Relaxed structures from a DFT study of these cases:
- a 2-atom Zn cluster on monolayer WSe2
- a single Zn adatom on monolayer WSe2
- a 3-atom Zn cluster on monolayer WSe2
- a 4-atom Zn cluster on monolayer WSe2
- a 5-atom Zn cluster on monolayer WSe2
- a 6-atom Zn cluster on monolayer WSe2

They can include metastable forms and reference structures, such as a clean host or a free molecule. Learned potentials proposed many of the starting structures, and made any amorphous part.

A slab (Se32W16Zn), relaxed in r2SCAN+rVV10:
49
Lattice="13.1976 0 0 6.5988 11.4295 0 0 0 21.8" pbc="T T F"
Se 1.649 0.957 2.004
Se 4.949 0.952 1.999
Se 8.248 0.952 1.998
Se 11.548 0.953 1.999
Se 3.295 3.808 2.004
Se 6.598 3.809 1.999
Se 9.899 3.809 1.999
Se 13.201 3.808 2.004
Se 4.948 6.667 1.998
Se 8.248 6.667 1.999
Se 11.549 6.667 1.998
Se 14.847 6.667 1.998
Se 6.598 9.525 1.998
Se 9.898 9.525 1.998
Se 13.198 9.525 1.998
Se 16.497 9.525 1.998
W 3.302 0 3.664
W 6.6 0 3.663
W 9.898 0 3.663
W 13.196 0 3.664
W 1.65 2.858 3.677
W 4.95 2.856 3.664
W 8.249 2.857 3.664
W 11.547 2.856 3.664
W 6.598 5.715 3.663
W 9.899 5.715 3.663
W 13.199 5.717 3.664
W 16.496 5.717 3.664
W 4.949 8.572 3.663
W 8.249 8.573 3.664
W 11.549 8.572 3.663
W 14.848 8.573 3.663
Se 1.65 0.945 5.333
Se 4.951 0.951 5.331
Se 8.248 0.952 5.329
Se 11.545 0.951 5.331
Se 3.306 3.814 5.334
Se 6.599 3.81 5.329
Se 9.897 3.81 5.329
Se 13.191 3.814 5.334
Se 4.949 6.668 5.329
Se 8.248 6.667 5.328
Se 11.548 6.668 5.329
Se 14.847 6.67 5.331
Se 6.598 9.524 5.329
Se 9.899 9.524 5.329
Se 13.198 9.525 5.329
Se 16.496 9.525 5.329
Zn 1.649 2.845 8.18

A slab (Se32W16Zn), relaxed in r2SCAN+rVV10:
49
Lattice="13.1976 0 0 6.5988 11.4295 0 0 0 21.8" pbc="T T F"
Se 1.65 0.953 1.999
Se 4.949 0.953 1.998
Se 8.248 0.953 1.998
Se 11.548 0.953 1.999
Se 3.3 3.81 1.999
Se 6.599 3.81 1.998
Se 9.898 3.81 1.999
Se 13.198 3.814 2.004
Se 4.948 6.667 1.999
Se 8.249 6.667 1.999
Se 11.551 6.665 2.004
Se 14.844 6.665 2.004
Se 6.599 9.524 2
Se 9.899 9.524 1.999
Se 13.198 9.525 1.999
Se 16.496 9.524 1.999
W 0 0.001 3.664
W 3.3 0 3.663
W 6.599 0.001 3.663
W 9.898 0 3.663
W 1.652 2.857 3.664
W 4.95 2.857 3.663
W 8.248 2.857 3.663
W 11.546 2.857 3.664
W 3.3 5.713 3.664
W 6.599 5.714 3.663
W 9.897 5.713 3.664
W 13.197 5.715 3.676
W 4.948 8.572 3.664
W 8.249 8.572 3.664
W 11.549 8.574 3.664
W 14.846 8.574 3.664
Se 1.65 0.952 5.329
Se 4.95 0.953 5.328
Se 8.248 0.953 5.329
Se 11.547 0.952 5.329
Se 3.302 3.808 5.331
Se 6.599 3.809 5.329
Se 9.896 3.808 5.331
Se 13.198 3.802 5.332
Se 4.95 6.667 5.329
Se 8.248 6.667 5.329
Se 11.542 6.671 5.332
Se 14.853 6.671 5.333
Se 6.599 9.525 5.328
Se 9.898 9.525 5.329
Se 13.198 9.527 5.331
Se 16.497 9.525 5.329
Zn 13.202 5.721 8.189

A slab (Se32W16Zn), relaxed in PBEsol:
49
Lattice="13.0828 0 0 6.5414 11.33 0 0 0 21.6103" pbc="T T F"
Se 1.635 0.946 1.959
Se 4.906 0.944 1.956
Se 8.177 0.944 1.956
Se 11.448 0.946 1.959
Se 3.269 3.778 1.959
Se 6.541 3.777 1.956
Se 9.814 3.778 1.959
Se 13.083 3.783 1.966
Se 4.904 6.608 1.959
Se 8.179 6.608 1.959
Se 11.453 6.606 1.966
Se 14.713 6.606 1.966
Se 6.542 9.442 1.959
Se 9.814 9.44 1.959
Se 13.083 9.44 1.959
Se 16.352 9.441 1.959
W 0 0.001 3.631
W 3.271 0 3.63
W 6.541 0.001 3.629
W 9.812 0 3.63
W 1.637 2.833 3.633
W 4.907 2.832 3.629
W 8.176 2.832 3.629
W 11.446 2.833 3.633
W 3.271 5.663 3.633
W 6.541 5.665 3.63
W 9.812 5.663 3.633
W 13.083 5.665 3.649
W 4.906 8.497 3.631
W 8.177 8.497 3.631
W 11.448 8.499 3.633
W 14.717 8.499 3.633
Se 1.636 0.943 5.304
Se 4.907 0.945 5.303
Se 8.176 0.945 5.303
Se 11.447 0.943 5.304
Se 3.274 3.775 5.306
Se 6.541 3.776 5.303
Se 9.808 3.774 5.306
Se 13.083 3.769 5.313
Se 4.908 6.609 5.304
Se 8.175 6.609 5.304
Se 11.44 6.613 5.313
Se 14.725 6.613 5.313
Se 6.541 9.442 5.303
Se 9.811 9.443 5.304
Se 13.083 9.446 5.306
Se 16.355 9.443 5.304
Zn 13.083 5.666 8.042

A slab (Se32W16Zn), relaxed in rev-vdW-DF2:
49
Lattice="13.2181 0 0 6.609 11.4472 0 0 0 21.8338" pbc="T T F"
Se 1.652 0.955 1.989
Se 4.956 0.954 1.988
Se 8.262 0.954 1.987
Se 11.566 0.955 1.989
Se 3.304 3.816 1.988
Se 6.609 3.816 1.987
Se 9.914 3.816 1.988
Se 13.218 3.82 1.994
Se 4.956 6.677 1.988
Se 8.262 6.677 1.989
Se 11.57 6.675 1.994
Se 14.866 6.675 1.994
Se 6.609 9.539 1.989
Se 9.914 9.539 1.989
Se 13.218 9.539 1.988
Se 16.522 9.539 1.988
W 0 0.001 3.67
W 3.305 0 3.669
W 6.609 0.001 3.669
W 9.913 0 3.669
W 1.654 2.862 3.67
W 4.957 2.861 3.668
W 8.261 2.861 3.669
W 11.564 2.862 3.67
W 3.306 5.722 3.67
W 6.609 5.723 3.669
W 9.913 5.722 3.67
W 13.218 5.724 3.683
W 4.956 8.585 3.67
W 8.262 8.585 3.67
W 11.567 8.587 3.67
W 14.869 8.587 3.67
Se 4.957 0.954 5.35
Se 8.261 0.954 5.35
Se 6.609 3.815 5.35
Se 1.653 0.954 5.351
Se 11.565 0.954 5.351
Se 3.307 3.814 5.352
Se 9.911 3.814 5.352
Se 13.218 3.808 5.355
Se 4.957 6.677 5.351
Se 8.261 6.677 5.351
Se 11.559 6.681 5.355
Se 14.877 6.681 5.355
Se 6.609 9.539 5.35
Se 9.914 9.54 5.351
Se 13.218 9.542 5.352
Se 16.523 9.54 5.351
Zn 13.22 5.726 8.317

A slab (Se32W16Zn2), relaxed in r2SCAN+rVV10:
50
Lattice="13.1976 0 0 6.5988 11.4295 0 0 0 21.8" pbc="T T F"
Se 1.649 0.953 2.001
Se 4.948 0.953 1.995
Se 8.246 0.952 2.004
Se 11.551 0.954 1.999
Se 3.299 3.81 2.004
Se 6.599 3.811 2.001
Se 9.9 3.811 1.999
Se 13.197 3.81 2.005
Se 4.949 6.667 2.003
Se 8.248 6.666 2.002
Se 11.548 6.665 2.001
Se 14.847 6.667 2.004
Se 6.597 9.525 2.002
Se 9.897 9.524 1.998
Se 13.198 9.525 1.995
Se 16.498 9.523 2.001
W 0 0 3.664
W 3.3 0 3.661
W 1.65 2.856 3.667
W 4.951 2.855 3.663
W 8.251 2.865 3.663
W 11.545 2.856 3.668
W 3.301 5.716 3.666
W 6.598 5.715 3.666
W 9.898 5.715 3.664
W 13.197 5.715 3.668
W 4.949 8.571 3.667
W 8.248 8.572 3.663
W 11.548 8.573 3.66
W 14.846 8.575 3.664
W 13.188 11.424 3.66
W 16.505 11.428 3.661
Se 1.652 0.95 5.328
Se 4.949 0.951 5.33
Se 8.249 0.952 5.315
Se 11.549 0.952 5.332
Se 3.301 3.809 5.329
Se 6.598 3.809 5.332
Se 9.898 3.812 5.332
Se 13.197 3.808 5.331
Se 4.95 6.667 5.331
Se 8.249 6.669 5.328
Se 11.547 6.671 5.328
Se 14.848 6.67 5.329
Se 6.601 9.524 5.328
Se 9.898 9.524 5.327
Se 13.195 9.525 5.33
Se 16.496 9.525 5.332
Zn 6.979 0.223 8.131
Zn 9.379 1.619 8.201

A slab (Se32W16Zn2), relaxed in r2SCAN+rVV10:
50
Lattice="13.1976 0 0 6.5988 11.4295 0 0 0 21.8" pbc="T T F"
Se 1.649 0.952 2.005
Se 4.948 0.953 2
Se 8.249 0.952 1.999
Se 11.548 0.953 2.008
Se 3.298 3.81 2.007
Se 6.597 3.812 2.004
Se 9.9 3.808 1.998
Se 13.199 3.81 1.997
Se 4.949 6.668 2.008
Se 8.246 6.666 1.999
Se 11.55 6.668 1.995
Se 14.85 6.664 1.999
Se 6.597 9.525 2.004
Se 9.897 9.526 1.998
Se 13.198 9.525 1.996
Se 16.5 9.524 1.996
W 3.303 0 3.664
W 6.599 -0.001 3.661
W 4.949 2.856 3.667
W 8.249 2.857 3.664
W 11.552 2.867 3.663
W 14.842 2.857 3.67
W 6.6 5.715 3.669
W 9.899 5.715 3.659
W 13.197 5.715 3.659
W 16.495 5.715 3.67
W 8.25 8.568 3.661
W 11.549 8.572 3.659
W 14.848 8.572 3.657
W 18.144 8.576 3.671
W 6.601 11.427 3.672
W 16.49 11.421 3.663
Se 1.654 0.952 5.334
Se 4.953 0.951 5.329
Se 8.246 0.952 5.328
Se 11.541 0.956 5.326
Se 3.298 3.808 5.333
Se 6.6 3.809 5.33
Se 9.897 3.813 5.328
Se 13.196 3.815 5.332
Se 4.949 6.669 5.333
Se 8.254 6.665 5.329
Se 11.548 6.668 5.324
Se 14.843 6.671 5.327
Se 6.603 9.521 5.332
Se 9.901 9.521 5.325
Se 13.199 9.523 5.323
Se 16.491 9.524 5.333
Zn 13.062 1.685 8.054
Zn 18.358 10.725 8.054

A slab (Se32W16Zn2), relaxed in r2SCAN+rVV10:
50
Lattice="13.1976 0 0 6.5988 11.4295 0 0 0 21.8" pbc="T T F"
Se 1.651 0.952 1.999
Se 4.951 0.952 1.999
Se 8.246 0.953 1.999
Se 11.549 0.953 1.998
Se 3.301 3.811 2
Se 6.599 3.81 2
Se 9.896 3.81 2
Se 13.198 3.811 1.999
Se 4.949 6.667 2
Se 8.248 6.667 2
Se 11.547 6.666 1.999
Se 14.848 6.669 1.999
Se 6.598 9.522 2
Se 9.897 9.524 1.999
Se 13.199 9.526 2.006
Se 16.497 9.522 1.999
W 3.301 -0.001 3.663
W 6.599 0.006 3.668
W 9.897 -0.001 3.657
W 1.65 2.858 3.663
W 4.951 2.857 3.664
W 8.247 2.858 3.665
W 11.547 2.858 3.663
W 3.3 5.716 3.664
W 6.599 5.715 3.665
W 9.897 5.714 3.665
W 13.198 5.717 3.664
W 4.949 8.57 3.666
W 8.248 8.572 3.665
W 11.542 8.569 3.663
W 14.853 8.569 3.668
W 6.599 11.428 3.663
Se 1.65 0.953 5.328
Se 4.949 0.953 5.333
Se 8.252 0.953 5.333
Se 11.547 0.952 5.324
Se 3.3 3.81 5.329
Se 6.599 3.811 5.332
Se 9.899 3.809 5.329
Se 13.198 3.81 5.328
Se 4.95 6.666 5.332
Se 8.248 6.667 5.33
Se 11.547 6.665 5.331
Se 14.848 6.667 5.333
Se 6.599 9.525 5.329
Se 9.896 9.524 5.331
Se 13.191 9.521 5.331
Se 16.499 9.527 5.333
Zn 14.816 8.879 8.056
Zn 13.44 11.253 8.051

A slab (Se32W16Zn2), relaxed in r2SCAN+rVV10:
50
Lattice="13.1976 0 0 6.5988 11.4295 0 0 0 21.8" pbc="T T F"
Se 1.649 0.951 1.997
Se 4.95 0.955 2.001
Se 8.249 0.953 2.002
Se 11.545 0.952 2
Se 3.303 3.81 1.998
Se 6.6 3.807 2.001
Se 9.895 3.807 2
Se 13.195 3.811 1.998
Se 4.949 6.665 1.997
Se 8.248 6.666 1.998
Se 11.55 6.666 1.997
Se 14.847 6.666 2.005
Se 6.598 9.524 1.998
Se 9.9 9.525 1.998
Se 13.198 9.528 1.999
Se 16.497 9.528 1.998
W -0.001 0 3.663
W 3.3 0 3.664
W 6.598 0.001 3.667
W 9.898 0.001 3.668
W 4.951 2.858 3.668
W 8.248 2.856 3.669
W 11.546 2.858 3.664
W 14.847 2.86 3.656
W 3.305 5.711 3.665
W 6.598 5.714 3.663
W 9.9 5.713 3.662
W 13.192 5.711 3.666
W 4.948 8.571 3.661
W 8.249 8.571 3.662
W 11.55 8.571 3.662
W 14.847 8.579 3.663
Se 1.649 0.955 5.325
Se 4.947 0.952 5.331
Se 8.248 0.951 5.333
Se 11.55 0.953 5.33
Se 3.296 3.808 5.333
Se 6.599 3.812 5.334
Se 9.899 3.811 5.332
Se 13.198 3.807 5.333
Se 4.949 6.667 5.332
Se 8.249 6.667 5.328
Se 11.547 6.667 5.332
Se 14.848 6.673 5.33
Se 6.599 9.522 5.328
Se 9.898 9.523 5.328
Se 13.196 9.525 5.331
Se 16.499 9.524 5.332
Zn 13.473 5.596 8.05
Zn 16.21 5.583 8.053

A slab (Se32W16Zn2), relaxed in r2SCAN+rVV10:
50
Lattice="13.1976 0 0 6.5988 11.4295 0 0 0 21.8" pbc="T T F"
Se 1.649 0.952 2.002
Se 4.947 0.951 1.995
Se 8.251 0.951 1.994
Se 11.548 0.952 2.002
Se 3.297 3.808 1.994
Se 6.599 3.81 1.994
Se 9.9 3.808 1.995
Se 13.197 3.815 2.005
Se 4.95 6.67 1.994
Se 8.248 6.67 1.994
Se 11.552 6.669 2.004
Se 14.843 6.669 2.003
Se 6.599 9.525 2.002
Se 9.902 9.522 2.005
Se 13.197 9.52 2.004
Se 16.493 9.522 2.005
W 0 0 3.667
W 3.301 0.001 3.666
W 6.599 0.005 3.656
W 9.897 0.001 3.666
W 1.651 2.858 3.666
W 4.949 2.857 3.659
W 8.249 2.857 3.659
W 11.547 2.858 3.666
W 3.304 5.713 3.656
W 6.599 5.715 3.659
W 9.894 5.712 3.656
W 13.198 5.717 3.675
W 4.949 8.571 3.666
W 8.249 8.571 3.666
W 11.55 8.571 3.675
W 14.846 8.571 3.675
Se 1.651 0.953 5.331
Se 4.952 0.955 5.327
Se 8.246 0.955 5.327
Se 11.547 0.953 5.331
Se 3.303 3.811 5.327
Se 6.599 3.81 5.323
Se 9.894 3.81 5.327
Se 13.198 3.807 5.336
Se 4.95 6.664 5.327
Se 8.247 6.664 5.327
Se 11.539 6.662 5.334
Se 14.857 6.662 5.333
Se 6.599 9.523 5.331
Se 9.896 9.526 5.336
Se 13.198 9.535 5.334
Se 16.499 9.526 5.336
Zn 13.195 7.621 8.061
Zn 12.849 8.003 10.909

A slab (Se32W16Zn2), relaxed in PBEsol:
50
Lattice="13.0828 0 0 6.5414 11.33 0 0 0 21.6103" pbc="T T F"
Se 1.638 0.944 1.961
Se 4.909 0.943 1.96
Se 8.174 0.944 1.96
Se 11.447 0.944 1.958
Se 3.273 3.778 1.963
Se 6.54 3.774 1.959
Se 9.81 3.775 1.957
Se 13.084 3.779 1.961
Se 4.903 6.609 1.959
Se 8.176 6.609 1.955
Se 11.45 6.609 1.958
Se 14.719 6.612 1.96
Se 6.539 9.441 1.957
Se 9.813 9.444 1.958
Se 13.085 9.443 1.967
Se 16.352 9.44 1.96
W 3.274 -0.001 3.633
W 6.542 0.006 3.638
W 1.636 2.833 3.633
W 4.908 2.831 3.635
W 8.175 2.834 3.633
W 11.447 2.833 3.63
W 6.543 5.666 3.628
W 9.811 5.664 3.628
W 13.084 5.668 3.633
W 16.353 5.668 3.635
W 4.906 8.495 3.633
W 8.176 8.497 3.628
W 11.441 8.494 3.631
W 14.724 8.495 3.637
W 6.542 11.329 3.63
W 16.351 11.328 3.627
Se 1.635 0.943 5.304
Se 4.909 0.943 5.315
Se 8.179 0.946 5.312
Se 11.447 0.944 5.3
Se 3.271 3.777 5.306
Se 6.542 3.782 5.307
Se 9.813 3.778 5.303
Se 13.082 3.777 5.304
Se 4.911 6.608 5.306
Se 8.177 6.609 5.302
Se 11.443 6.606 5.305
Se 14.718 6.612 5.315
Se 6.543 9.441 5.303
Se 9.807 9.439 5.305
Se 13.075 9.437 5.309
Se 16.356 9.443 5.312
Zn 14.678 8.785 7.895
Zn 13.309 11.152 7.894

A slab (Se32W16Zn2), relaxed in rev-vdW-DF2:
50
Lattice="13.2181 0 0 6.609 11.4472 0 0 0 21.8338" pbc="T T F"
Se 1.653 0.954 1.99
Se 4.958 0.953 1.989
Se 8.259 0.955 1.988
Se 11.567 0.954 1.988
Se 3.305 3.816 1.99
Se 6.609 3.815 1.989
Se 9.913 3.815 1.989
Se 13.218 3.816 1.99
Se 4.956 6.677 1.989
Se 8.262 6.678 1.989
Se 11.565 6.678 1.989
Se 14.871 6.679 1.989
Se 6.609 9.539 1.989
Se 9.914 9.539 1.989
Se 13.219 9.54 1.994
Se 16.522 9.537 1.988
W 0 -0.001 3.67
W 3.305 -0.001 3.67
W 6.609 0.004 3.673
W 9.912 -0.001 3.664
W 1.653 2.862 3.671
W 4.957 2.862 3.669
W 8.261 2.862 3.67
W 11.565 2.862 3.67
W 3.305 5.724 3.67
W 6.609 5.724 3.669
W 9.913 5.723 3.67
W 13.218 5.725 3.669
W 4.957 8.584 3.67
W 8.261 8.585 3.67
W 11.563 8.584 3.671
W 14.874 8.583 3.674
Se 11.565 0.953 5.348
Se 1.653 0.953 5.351
Se 4.955 0.955 5.353
Se 8.265 0.955 5.352
Se 3.305 3.816 5.352
Se 6.609 3.817 5.353
Se 9.913 3.816 5.352
Se 13.218 3.817 5.351
Se 4.958 6.677 5.353
Se 8.261 6.677 5.351
Se 11.565 6.675 5.353
Se 14.87 6.676 5.353
Se 6.609 9.539 5.352
Se 9.911 9.539 5.353
Se 13.215 9.538 5.352
Se 16.526 9.542 5.352
Zn 14.818 8.716 8.234
Zn 13.297 11.344 8.246

A slab (Se32W16Zn2), relaxed in PBEsol:
50
Lattice="13.0828 0 0 6.5414 11.33 0 0 0 21.6103" pbc="T T F"
Se 1.635 0.944 1.961
Se 4.904 0.943 1.954
Se 8.179 0.943 1.954
Se 11.448 0.944 1.961
Se 3.268 3.776 1.954
Se 6.542 3.776 1.952
Se 9.814 3.776 1.954
Se 13.083 3.785 1.966
Se 4.906 6.612 1.954
Se 8.177 6.612 1.954
Se 11.454 6.613 1.967
Se 14.712 6.613 1.967
Se 6.541 9.442 1.961
Se 9.819 9.438 1.966
Se 13.083 9.435 1.967
Se 16.346 9.438 1.966
W 0 0 3.634
W 3.272 0.001 3.632
W 6.541 0.005 3.625
W 9.81 0.001 3.633
W 1.637 2.833 3.632
W 4.906 2.832 3.625
W 8.177 2.832 3.625
W 11.446 2.833 3.633
W 3.274 5.663 3.624
W 6.542 5.665 3.625
W 9.808 5.663 3.624
W 13.083 5.667 3.648
W 4.906 8.496 3.632
W 8.177 8.496 3.632
W 11.449 8.496 3.648
W 14.716 8.496 3.648
Se 1.637 0.945 5.305
Se 4.908 0.948 5.301
Se 8.175 0.948 5.301
Se 11.446 0.945 5.305
Se 3.275 3.776 5.301
Se 6.541 3.777 5.297
Se 9.807 3.776 5.301
Se 13.083 3.771 5.311
Se 4.909 6.605 5.301
Se 8.174 6.605 5.301
Se 11.437 6.603 5.314
Se 14.729 6.603 5.314
Se 6.541 9.44 5.305
Se 9.807 9.445 5.311
Se 16.359 9.445 5.311
Se 13.083 9.454 5.314
Zn 13.074 7.563 7.934
Zn 12.741 7.934 10.737

A slab (Se32W16Zn2), relaxed in rev-vdW-DF2:
50
Lattice="13.2181 0 0 6.609 11.4472 0 0 0 21.8338" pbc="T T F"
Se 1.652 0.954 1.992
Se 4.955 0.953 1.986
Se 8.263 0.953 1.987
Se 11.566 0.954 1.992
Se 3.303 3.813 1.985
Se 6.609 3.815 1.986
Se 9.915 3.814 1.986
Se 13.218 3.818 1.993
Se 4.958 6.68 1.985
Se 8.261 6.68 1.986
Se 11.568 6.679 1.992
Se 14.868 6.679 1.99
Se 6.609 9.54 1.992
Se 9.915 9.539 1.993
Se 13.218 9.537 1.992
Se 16.52 9.538 1.993
W 0 0 3.673
W 3.305 0 3.672
W 6.609 0.003 3.665
W 9.912 0 3.672
W 1.653 2.863 3.671
W 4.956 2.861 3.666
W 8.262 2.861 3.667
W 11.565 2.863 3.672
W 3.308 5.721 3.662
W 6.609 5.724 3.666
W 9.911 5.722 3.664
W 13.219 5.725 3.677
W 4.956 8.584 3.671
W 8.262 8.585 3.672
W 11.566 8.585 3.676
W 14.87 8.584 3.676
Se 4.958 0.956 5.35
Se 3.307 3.816 5.349
Se 6.609 3.816 5.346
Se 4.958 6.675 5.349
Se 8.26 6.675 5.35
Se 1.653 0.955 5.353
Se 8.259 0.956 5.351
Se 11.565 0.955 5.353
Se 9.911 3.816 5.35
Se 13.218 3.815 5.356
Se 11.559 6.674 5.353
Se 14.879 6.673 5.351
Se 6.609 9.538 5.353
Se 9.913 9.54 5.357
Se 13.218 9.546 5.353
Se 16.523 9.539 5.356
Zn 13.286 7.573 8.357
Zn 12.023 8.661 10.991

A slab (Se32W16Zn3), relaxed in r2SCAN+rVV10:
51
Lattice="13.1976 0 0 6.5988 11.4295 0 0 0 21.8" pbc="T T F"
Se 1.651 0.954 2.001
Se 4.95 0.954 2.003
Se 8.248 0.955 2.003
Se 11.548 0.953 2.002
Se 3.301 3.809 2.003
Se 6.599 3.81 2.006
Se 9.897 3.809 2.002
Se 13.198 3.808 1.998
Se 4.951 6.666 2.003
Se 8.247 6.666 2.003
Se 11.547 6.668 1.998
Se 14.85 6.667 1.997
Se 6.599 9.524 2.002
Se 9.897 9.525 1.998
Se 13.197 9.527 1.998
Se 16.499 9.526 1.998
W -0.001 0 3.665
W 3.3 -0.001 3.664
W 6.598 0.001 3.665
W 9.896 -0.001 3.664
W 1.649 2.858 3.665
W 4.948 2.857 3.669
W 8.248 2.857 3.668
W 11.547 2.858 3.665
W 3.3 5.713 3.665
W 6.598 5.714 3.669
W 9.896 5.713 3.664
W 13.197 5.713 3.657
W 4.948 8.571 3.664
W 8.249 8.571 3.665
W 11.547 8.572 3.659
W 14.847 8.572 3.657
Se 1.65 0.952 5.329
Se 4.949 0.951 5.332
Se 8.249 0.952 5.331
Se 11.548 0.952 5.329
Se 3.298 3.811 5.332
Se 6.599 3.81 5.332
Se 9.9 3.811 5.331
Se 13.198 3.814 5.327
Se 4.948 6.668 5.331
Se 8.251 6.668 5.331
Se 11.551 6.668 5.326
Se 14.845 6.668 5.326
Se 6.599 9.525 5.328
Se 9.901 9.524 5.328
Se 13.199 9.523 5.326
Se 16.495 9.523 5.327
Zn 13.186 6.076 8.177
Zn 11.855 8.383 8.177
Zn 14.526 8.387 8.182

A slab (Se32W16Zn3), relaxed in r2SCAN+rVV10:
51
Lattice="13.1976 0 0 6.5988 11.4295 0 0 0 21.8" pbc="T T F"
Se 1.649 0.953 2.01
Se 4.95 0.955 1.997
Se 8.249 0.955 1.997
Se 11.547 0.955 1.997
Se 3.301 3.808 1.998
Se 6.596 3.808 2.007
Se 9.9 3.808 2.006
Se 13.195 3.808 1.997
Se 4.951 6.667 1.997
Se 8.248 6.67 2.006
Se 11.544 6.665 1.996
Se 14.849 6.666 1.993
Se 6.601 9.522 1.998
Se 9.896 9.522 1.997
Se 13.197 9.526 1.993
Se 16.5 9.526 1.994
W 6.6 0.001 3.66
W 9.897 0.001 3.661
W 4.944 2.854 3.672
W 8.248 2.855 3.668
W 11.553 2.855 3.671
W 14.847 2.871 3.666
W 3.301 5.715 3.66
W 6.596 5.716 3.668
W 9.9 5.716 3.667
W 13.197 5.716 3.658
W 4.949 8.571 3.661
W 8.249 8.577 3.671
W 11.549 8.571 3.659
W 14.848 8.572 3.657
W 9.91 11.422 3.664
W 19.785 11.423 3.665
Se 4.95 0.947 5.334
Se 8.248 0.949 5.33
Se 11.546 0.948 5.335
Se 1.65 0.952 5.325
Se 3.296 3.814 5.335
Se 6.598 3.809 5.335
Se 9.899 3.81 5.334
Se 13.2 3.816 5.334
Se 4.946 6.668 5.33
Se 8.248 6.667 5.334
Se 11.551 6.668 5.328
Se 14.846 6.67 5.324
Se 6.594 9.525 5.335
Se 9.905 9.525 5.333
Se 13.2 9.523 5.324
Se 16.494 9.523 5.325
Zn 2.961 1.71 8.04
Zn 13.534 1.708 8.031
Zn 8.246 10.867 8.031

A slab (Se32W16Zn3), relaxed in r2SCAN+rVV10:
51
Lattice="13.1976 0 0 6.5988 11.4295 0 0 0 21.8" pbc="T T F"
Se 1.65 0.951 1.997
Se 4.949 0.954 1.999
Se 8.248 0.955 2.002
Se 11.548 0.953 1.998
Se 3.302 3.811 1.998
Se 6.599 3.808 1.997
Se 9.898 3.808 1.997
Se 13.197 3.811 1.997
Se 4.948 6.668 1.997
Se 8.249 6.668 2.008
Se 11.549 6.667 1.997
Se 14.848 6.666 2
Se 6.598 9.525 1.997
Se 9.899 9.525 1.997
Se 13.195 9.523 2.002
Se 16.499 9.522 2.001
W 0.001 0.001 3.663
W 3.299 0 3.663
W 6.597 0.001 3.665
W 9.899 0.001 3.664
W 1.65 2.858 3.66
W 4.949 2.858 3.665
W 8.249 2.862 3.665
W 11.549 2.858 3.663
W 3.3 5.714 3.665
W 6.588 5.709 3.663
W 9.909 5.708 3.664
W 13.198 5.714 3.664
W 4.954 8.57 3.665
W 8.248 8.585 3.664
W 11.543 8.569 3.665
W 14.847 8.57 3.665
Se 1.65 0.956 5.329
Se 4.949 0.952 5.33
Se 8.249 0.953 5.33
Se 11.547 0.952 5.329
Se 3.296 3.808 5.33
Se 6.596 3.812 5.334
Se 9.902 3.81 5.334
Se 13.2 3.808 5.329
Se 4.95 6.664 5.334
Se 8.248 6.667 5.328
Se 11.548 6.664 5.334
Se 14.847 6.667 5.33
Se 6.6 9.528 5.334
Se 9.896 9.527 5.334
Se 13.197 9.524 5.33
Se 16.497 9.524 5.33
Zn 6.929 5.905 8.06
Zn 9.568 5.907 8.052
Zn 8.25 8.19 8.052

A slab (Se32W16Zn3), relaxed in r2SCAN+rVV10:
51
Lattice="13.1976 0 0 6.5988 11.4295 0 0 0 21.8" pbc="T T F"
Se 1.65 0.952 2.007
Se 4.95 0.953 1.997
Se 8.248 0.952 2
Se 11.547 0.953 1.997
Se 3.301 3.811 1.997
Se 6.597 3.809 2.003
Se 9.899 3.809 2.003
Se 13.197 3.811 1.996
Se 4.949 6.667 1.999
Se 8.248 6.668 2.003
Se 11.548 6.668 2
Se 14.847 6.667 1.998
Se 6.599 9.523 1.997
Se 9.898 9.523 1.997
Se 13.197 9.525 1.999
Se 16.497 9.525 1.998
W 6.598 -0.001 3.664
W 9.898 -0.001 3.663
W 4.944 2.855 3.665
W 8.249 2.856 3.667
W 11.552 2.855 3.664
W 14.848 2.869 3.662
W 3.299 5.715 3.663
W 6.597 5.715 3.666
W 9.9 5.716 3.666
W 13.198 5.715 3.663
W 4.949 8.572 3.663
W 8.248 8.577 3.665
W 11.548 8.572 3.664
W 14.847 8.572 3.663
W 9.908 11.423 3.662
W 19.786 11.424 3.663
Se 4.949 0.949 5.333
Se 11.548 0.95 5.333
Se 1.65 0.952 5.328
Se 8.249 0.951 5.33
Se 3.296 3.812 5.333
Se 6.597 3.809 5.33
Se 9.901 3.809 5.33
Se 13.2 3.811 5.333
Se 4.948 6.668 5.329
Se 8.249 6.669 5.33
Se 11.55 6.667 5.33
Se 14.847 6.669 5.329
Se 6.595 9.527 5.333
Se 9.901 9.526 5.332
Se 13.199 9.524 5.33
Se 16.496 9.524 5.329
Zn 2.954 0.15 8.073
Zn 0.301 0.221 8.058
Zn 1.683 2.48 8.062

A slab (Se32W16Zn3), relaxed in PBEsol:
51
Lattice="13.0828 0 0 6.5414 11.33 0 0 0 21.6103" pbc="T T F"
Se 1.635 0.944 1.964
Se 4.909 0.946 1.955
Se 8.177 0.944 1.961
Se 11.445 0.946 1.955
Se 3.274 3.778 1.955
Se 6.54 3.776 1.965
Se 9.814 3.776 1.965
Se 13.08 3.778 1.955
Se 4.906 6.609 1.961
Se 8.177 6.611 1.965
Se 11.448 6.609 1.961
Se 14.718 6.607 1.958
Se 6.542 9.438 1.955
Se 9.812 9.438 1.955
Se 13.081 9.443 1.958
Se 16.355 9.443 1.958
W 6.54 -0.001 3.632
W 9.813 -0.001 3.632
W 4.9 2.829 3.634
W 8.177 2.83 3.636
W 11.454 2.829 3.634
W 14.718 2.847 3.626
W 3.27 5.665 3.632
W 6.54 5.666 3.636
W 9.814 5.666 3.636
W 13.084 5.664 3.632
W 4.906 8.499 3.632
W 8.177 8.505 3.634
W 11.448 8.498 3.632
W 14.718 8.497 3.629
W 9.824 11.323 3.626
W 19.612 11.323 3.626
Se 1.635 0.944 5.297
Se 4.902 0.938 5.312
Se 8.177 0.942 5.306
Se 11.451 0.938 5.312
Se 3.264 3.777 5.312
Se 6.539 3.775 5.306
Se 9.814 3.775 5.307
Se 13.09 3.777 5.312
Se 4.904 6.61 5.306
Se 8.177 6.612 5.306
Se 11.45 6.61 5.306
Se 14.718 6.613 5.305
Se 6.538 9.448 5.312
Se 9.816 9.448 5.312
Se 13.086 9.44 5.304
Se 16.35 9.44 5.305
Zn 0.302 0.2 7.893
Zn 2.945 0.162 7.896
Zn 1.655 2.47 7.894
